Relaxed point defects in Ag3SbS4 (Pmn21)

Each is one defect in a periodic cell, named by the atoms that it adds and removes. Nearby atoms may have rearranged, and its site needn't be the most stable one. Unless it was free, the lattice is the bulk crystal's, which may come from another functional.

One interstitial O atom (Ag18OS24Sb6, charge +2), loosely relaxed in HSE06:
49
Lattice="0 7.1066 -6.7604 8.0638 0 -6.7604 -8.0638 -7.1066 -6.7604" pbc="T T T"
Sb -0.032 -1.603 -17.111
Ag 2.191 2.478 -17.091
O -0.096 0.343 -16.471
S 0.953 1.047 -15.514
Ag 5.986 4.739 -13.824
Ag -2.104 -2.308 -13.739
Ag 1.89 -2.334 -13.669
Ag -0.004 -6.073 -13.57
Sb -4.05 1.205 -13.639
Sb 4.058 1.269 -13.637
Ag 0.106 1.335 -13.152
S -2.082 -4.725 -12.889
S -2.158 2.439 -12.94
S 2.23 2.604 -12.922
S -4.045 -0.961 -12.781
S 3.901 -0.911 -12.834
S -0.091 -1.162 -12.622
Ag -2.469 -4.487 -10.462
Ag 1.725 2.23 -10.468
Ag -1.779 2.258 -10.477
Ag 6.08 2.115 -10.365
Ag -6.01 -4.927 -10.328
Sb -0.061 -1.229 -10.266
Ag 4.091 -0.926 -10.263
Ag 3.95 5.893 -10.317
Ag -4.119 -1.007 -10.237
S -1.969 4.721 -9.576
S 1.925 -2.236 -9.53
S 1.877 4.646 -9.53
S 6.068 4.614 -9.51
S -6.125 -2.427 -9.448
S -1.972 -2.289 -9.426
S -0.069 0.924 -9.319
S -3.953 1.376 -9.276
S -3.99 -5.977 -9.218
S 3.93 1.399 -9.243
Ag 2.045 -2.007 -7.023
Ag 2.075 4.794 -7.032
Ag -2.193 -2.221 -6.889
Sb 4.047 1.273 -6.907
Ag 0.118 1.049 -6.686
S -5.961 -4.745 -6.071
S 4.121 -0.916 -6.087
S -2.061 2.336 -6.139
S 2.158 2.408 -6.073
S -0.016 5.743 -5.896
S -0.057 -1.335 -5.843
Sb -0.014 -1.274 -3.497
S 0.018 0.903 -2.633

One interstitial O atom (Ag18OS24Sb6, charge +1, atomic moments summing to 0.8 μB), relaxed in HSE06:
49
Lattice="0 7.1066 -6.7604 8.0638 0 -6.7604 -8.0638 -7.1066 -6.7604" pbc="T T T"
Sb -0.088 -1.605 -17.151
Ag 2.204 2.484 -17.139
O -0.264 0.317 -16.624
S 0.787 1.044 -15.637
Ag 5.931 4.697 -13.831
Ag -2.094 -2.308 -13.719
Ag 1.919 -2.296 -13.698
Sb 4.044 1.281 -13.656
Ag 0.001 -6.112 -13.551
Sb -4.046 1.231 -13.631
Ag 0.051 1.295 -13.177
S -2.072 -4.738 -12.873
S -2.168 2.456 -12.907
S 2.209 2.573 -12.913
S -4.035 -0.939 -12.773
S 3.911 -0.899 -12.826
S -0.08 -1.198 -12.594
Ag -2.401 -4.489 -10.432
Ag 6.098 2.094 -10.356
Ag 1.818 2.237 -10.448
Ag -1.772 2.312 -10.428
Ag -5.992 -4.888 -10.314
Ag 4.07 -0.931 -10.263
Ag 3.969 5.902 -10.278
Sb -0.032 -1.232 -10.246
Ag -4.116 -0.972 -10.215
S -1.96 4.751 -9.576
S -6.161 -2.393 -9.478
S 1.95 -2.25 -9.512
S 6.049 4.573 -9.498
S 1.888 4.657 -9.509
S -1.961 -2.274 -9.414
S -0.013 0.933 -9.341
S -3.916 1.381 -9.251
S -3.977 -5.956 -9.214
S 3.964 1.381 -9.21
Ag 2.065 -2.069 -7.015
Ag 2.101 4.801 -7.009
Ag -2.162 -2.195 -6.876
Sb 4.052 1.263 -6.875
Ag 0.093 1.061 -6.743
S -5.981 -4.737 -6.115
S 4.113 -0.924 -6.055
S -2.072 2.324 -6.11
S 2.156 2.403 -6.068
S -0.046 5.678 -5.94
S -0.026 -1.312 -5.833
Sb 0.006 -1.259 -3.49
S 0.043 0.913 -2.621

One interstitial O atom (Ag18OS24Sb6), loosely relaxed in HSE06:
49
Lattice="0 7.1066 -6.7604 8.0638 0 -6.7604 -8.0638 -7.1066 -6.7604" pbc="T T T"
Ag 1.981 2.142 -17.33
Sb -0.162 -1.671 -17.074
O -0.732 -0.032 -16.217
S -0.009 1.441 -16.015
Ag -2.012 -2.397 -13.706
Ag 1.929 -2.253 -13.675
Sb -4.009 1.248 -13.681
Sb 4.013 1.256 -13.653
Ag 5.956 4.72 -13.74
Ag -0.059 -6.092 -13.598
Ag 0.067 1.36 -13.491
S -4.01 -0.949 -12.874
S -2.093 -4.781 -12.754
S -2.199 2.43 -12.781
S 2.234 2.528 -12.806
S -0.08 -1.09 -12.63
Ag -4.27 -0.892 -10.369
Ag 6.102 1.947 -10.447
Ag -5.954 -4.899 -10.313
Sb -0.033 -1.146 -10.282
Ag 2.134 2.314 -10.316
Ag -1.956 -4.383 -10.195
Ag 3.918 -1.171 -10.23
Ag -1.902 2.291 -10.232
Ag 4.09 5.956 -10.186
S 1.787 -2.456 -9.567
S -6.183 -2.403 -9.471
S -2.058 -2.006 -9.461
S 6.022 4.345 -9.499
S 1.936 4.71 -9.455
S -1.933 4.75 -9.511
S 0.116 1.022 -9.42
S -3.872 -5.863 -9.258
S 4.055 1.161 -9.153
S -4.055 1.384 -9.229
Ag 2.088 -2.192 -7.082
Ag -2.112 -2.291 -6.925
Ag 0.089 0.979 -6.857
Ag 2.062 4.775 -6.934
Sb 4.074 1.212 -6.816
S -5.976 -4.755 -6.263
S -2.059 2.273 -6.17
S 2.148 2.348 -6.084
S 4.061 -0.974 -5.992
S -4.104 -0.927 -6.049
S 0.003 -1.355 -5.833
S -0.034 5.733 -5.849
Sb 0.023 -1.296 -3.492
S 0.074 0.885 -2.648

One interstitial O atom (Ag18OS24Sb6, charge -1, atomic moments summing to 0.7 μB), loosely relaxed in HSE06:
49
Lattice="0 7.1066 -6.7604 8.0638 0 -6.7604 -8.0638 -7.1066 -6.7604" pbc="T T T"
Ag 1.954 1.953 -17.366
Sb -0.197 -1.976 -17.201
O -0.758 -0.259 -16.388
S -0.011 1.167 -16.096
Ag -0.043 -5.923 -13.676
Ag 1.98 -2.145 -13.674
Sb -4.001 1.27 -13.698
Ag 6.104 4.775 -13.722
Ag -2.055 -2.39 -13.602
Ag 0.078 1.26 -13.602
Sb 4.041 1.3 -13.623
S -4.061 -0.907 -12.851
S -2.143 2.421 -12.828
S 2.184 2.484 -12.8
S -2.121 -4.802 -12.704
S -0.076 -1.137 -12.601
Ag -4.287 -0.764 -10.351
Ag -5.94 -4.689 -10.26
Sb -0.028 -1.197 -10.252
Ag 5.999 2.031 -10.323
Ag -1.819 2.279 -10.292
Ag 2.142 2.365 -10.285
Ag 3.887 -1.295 -10.18
Ag 4.174 5.987 -10.226
Ag -1.863 -4.459 -10.061
S 1.767 -2.558 -9.547
S -2.081 -2.046 -9.498
S -1.922 4.731 -9.519
S 1.951 4.765 -9.51
S -6.074 -2.289 -9.41
S 0.133 0.977 -9.393
S -3.908 -5.846 -9.271
S 5.817 4.33 -9.309
S -4.006 1.502 -9.202
S 3.971 1.056 -9.149
Ag 2.079 -2.226 -7.061
Ag -2.119 -2.289 -6.967
Ag 1.987 4.773 -6.979
Ag 0.059 1.041 -6.81
Sb 4.054 1.204 -6.804
S -5.933 -4.671 -6.254
S -2.068 2.347 -6.091
S 2.139 2.377 -6.073
S 4.057 -0.999 -6.01
S -4.04 -0.879 -6.007
S 0.029 5.932 -5.977
S -0.013 -1.331 -5.861
Sb 0.012 -1.263 -3.509
S 0.067 0.949 -2.741

One interstitial O atom (Ag18OS24Sb6, charge -2), loosely relaxed in HSE06:
49
Lattice="0 7.1066 -6.7604 8.0638 0 -6.7604 -8.0638 -7.1066 -6.7604" pbc="T T T"
Ag 1.708 2.375 -17.147
Sb 0.057 -1.249 -16.958
S -1.879 -2.382 -16.246
S -0.073 0.935 -16.131
O 0.774 -4.563 -13.959
Sb 4.112 1.354 -13.942
Ag -1.632 -2.605 -13.738
Ag 6.024 4.947 -13.687
Ag 2.64 -2.095 -13.581
Ag 0.17 1.041 -13.522
Sb -4.037 1.27 -13.211
S -1.922 2.44 -13.187
S -3.766 -1.105 -13.105
S 2.211 2.363 -12.823
S 5.893 2.562 -12.829
S -2.262 -4.783 -12.628
S 0.186 -1.313 -12.559
S -4.086 1.4 -10.68
Ag -1.774 2.401 -10.596
Ag -4.101 -1.152 -10.506
Ag 6.027 2.267 -10.362
Ag 1.929 2.229 -10.349
Sb -0.046 -1.22 -10.232
Ag -6.129 -4.782 -10.109
Ag -2.165 -4.841 -10.028
Ag 3.95 -1.009 -10.047
Ag 4.023 6.135 -10.021
S -1.995 -2.304 -9.515
S -1.98 4.695 -9.478
S 1.85 4.704 -9.511
S 1.855 -2.351 -9.397
S -6.065 -2.288 -9.371
S -0.077 0.96 -9.36
S 3.97 1.375 -9.063
S -4.177 -5.81 -8.957
Ag -2.283 -2.227 -6.958
Ag 7.391 0.659 -6.962
Ag 2.223 4.771 -6.961
Ag 2.059 -2.351 -6.846
Ag -0.199 1.137 -6.732
Sb 3.881 1.283 -6.713
S -6.145 -4.415 -6.201
S 1.954 2.385 -5.961
S -0.043 -1.289 -5.879
S 3.998 -0.922 -5.925
S -3.796 -0.604 -5.803
S 0.146 5.752 -5.789
Sb -0.072 -1.302 -3.541
S -0.133 0.856 -2.683
